Relaxed crystal structures

NaCaPd2P2 (Pmc21), relaxed in r2SCAN:
{"group": "Pmc2_1", "cell": {"a": 4.347, "b": 8.217, "c": 6.548}, "sites": [["Na", "2a", 0, 0.0842, 0], ["Ca", "2a", 0, 0.3669, 0.4409], ["Pd", "2b", 0.5, 0.15, 0.685], ["Pd", "2b", 0.5, 0.3344, 0.0765], ["P", "2b", 0.5, 0.1208, 0.319], ["P", "2b", 0.5, 0.4219, 0.7466]]}

CsNaPd4P4 (P4/mmm), relaxed in r2SCAN:
{"group": "P4/mmm", "cell": {"a": 4.156, "c": 11.711}, "sites": [["Na", "1a", 0, 0, 0], ["Cs", "1d", 0.5, 0.5, 0.5], ["Pd", "4i", 0, 0.5, 0.2011], ["P", "2h", 0.5, 0.5, 0.0953], ["P", "2g", 0, 0, 0.3046]]}

CsNaPd4As4 (P4/mmm), relaxed in r2SCAN:
{"group": "P4/mmm", "cell": {"a": 4.295, "c": 12.15}, "sites": [["Na", "1a", 0, 0, 0], ["Cs", "1d", 0.5, 0.5, 0.5], ["Pd", "4i", 0, 0.5, 0.21], ["As", "2h", 0.5, 0.5, 0.1064], ["As", "2g", 0, 0, 0.3148]]}

CsNaPd4Ge4 (Pmc21), relaxed in r2SCAN:
{"group": "Pmc2_1", "cell": {"a": 11.185, "b": 4.6, "c": 8.823}, "sites": [["Cs", "2a", 0, 0.0026, 0], ["Na", "2b", 0.5, 0.4788, 0.2091], ["Pd", "4c", 0.299, 0.1105, 0.7047], ["Pd", "4c", 0.3013, 0.3894, -0.0042], ["Ge", "4c", 0.2244, 0.3924, 0.2582], ["Ge", "4c", 0.3832, 0.1003, 0.4472]]}

CsNaPd4As4 (Pmc21), relaxed in r2SCAN:
{"group": "Pmc2_1", "cell": {"a": 11.862, "b": 4.506, "c": 8.785}, "sites": [["Cs", "2a", 0, -0.0039, 0], ["Na", "2b", 0.5, 0.4853, 0.2117], ["Pd", "4c", 0.281, 0.1126, 0.7006], ["Pd", "4c", 0.2866, 0.3865, 0.0028], ["As", "4c", 0.2011, 0.3942, 0.2594], ["As", "4c", 0.3614, 0.1113, 0.4419]]}

CsBaPd4As4 (P4/mmm), relaxed in r2SCAN:
{"group": "P4/mmm", "cell": {"a": 4.365, "c": 12.738}, "sites": [["Ba", "1a", 0, 0, 0], ["Cs", "1d", 0.5, 0.5, 0.5], ["Pd", "4i", 0, 0.5, 0.23], ["As", "2h", 0.5, 0.5, 0.132], ["As", "2g", 0, 0, 0.3225]]}

CsNaPd4P4 (Pmc21), relaxed in r2SCAN:
{"group": "Pmc2_1", "cell": {"a": 11.761, "b": 4.436, "c": 8.629}, "sites": [["Cs", "2a", 0, 0.0608, 0], ["Na", "2b", 0.5, 0.4621, 0.247], ["Pd", "4c", 0.2759, 0.1449, 0.7189], ["Pd", "4c", 0.2863, 0.3549, 0.0289], ["P", "4c", 0.2131, 0.364, 0.2861], ["P", "4c", 0.3369, 0.1409, 0.4568]]}

RbNaPd4P4 (Pmc21), relaxed in r2SCAN:
{"group": "Pmc2_1", "cell": {"a": 11.44, "b": 4.43, "c": 8.596}, "sites": [["Rb", "2a", 0, 0.0678, 0], ["Na", "2b", 0.5, 0.4698, 0.2531], ["Pd", "4c", 0.2685, 0.1449, 0.7245], ["Pd", "4c", 0.2807, 0.3552, 0.0345], ["P", "4c", 0.2038, 0.3629, 0.2919], ["P", "4c", 0.3335, 0.1409, 0.4624]]}

CsNaPd4As4 (Amm2), relaxed in r2SCAN:
{"group": "Amm2", "cell": {"a": 11.861, "b": 7.042, "c": 5.664}, "sites": [["Cs", "2a", 0, 0, 0.673], ["Na", "2b", 0.5, 0, 0.2548], ["Pd", "8f", 0.2826, 0.3017, -0.0267], ["As", "4c", 0.2022, 0, 0.1562], ["As", "4c", 0.3577, 0, 0.795]]}

CsNaPd4P4 (Amm2), relaxed in r2SCAN:
{"group": "Amm2", "cell": {"a": 11.798, "b": 7.031, "c": 5.388}, "sites": [["Cs", "2a", 0, 0, 0.68], ["Na", "2b", 0.5, 0, 0.2489], ["Pd", "8f", 0.2806, 0.3058, -0.0124], ["P", "4c", 0.2113, 0, 0.1593], ["P", "4c", 0.3394, 0, 0.8229]]}

RbNaPd4P4 (Amm2), relaxed in r2SCAN:
{"group": "Amm2", "cell": {"a": 11.469, "b": 7.025, "c": 5.38}, "sites": [["Rb", "2a", 0, 0, 0.68], ["Na", "2b", 0.5, 0, 0.245], ["Pd", "8f", 0.2739, 0.3057, -0.0177], ["P", "4c", 0.2026, 0, 0.154], ["P", "4c", 0.3354, 0, 0.817]]}

CsNaPd4Si4 (Amm2), relaxed in r2SCAN:
{"group": "Amm2", "cell": {"a": 11.098, "b": 7.037, "c": 5.513}, "sites": [["Cs", "2a", 0, 0, 0.68], ["Na", "2b", 0.5, 0, 0.2823], ["Pd", "8f", 0.3024, 0.295, -0.0039], ["Si", "4c", 0.2385, 0, 0.1697], ["Si", "4c", 0.3867, 0, 0.8048]]}

CsNaPd4As4 (C2/m), relaxed in r2SCAN:
{"group": "C2/m", "cell": {"a": 5.673, "b": 7.034, "c": 11.786, "beta": 93.77}, "sites": [["Cs", "2a", 0, 0, 0], ["Na", "2d", 0, 0.5, 0.5], ["Pd", "8j", 0.7379, 0.3011, 0.2849], ["As", "4i", 0.5429, 0, 0.2036], ["As", "4i", 0.9288, 0, 0.3616]]}

CsNaPd4As4 (C2/m), relaxed in r2SCAN:
{"group": "C2/m", "cell": {"a": 5.704, "b": 6.965, "c": 23.263, "beta": 94.22}, "sites": [["Cs", "4i", 0.7393, 0, 0.1444], ["Na", "4i", 0.2434, 0, 0.3947], ["Pd", "4g", 0, 0.3006, 0], ["Pd", "4h", 0, 0.2969, 0.5], ["Pd", "8j", 0.4869, 0.2985, 0.2887], ["As", "4i", 0.1931, 0, 0.0394], ["As", "4i", 0.2844, 0, 0.2458], ["As", "4i", 0.6862, 0, 0.3298], ["As", "4i", 0.7932, 0, 0.4556]]}
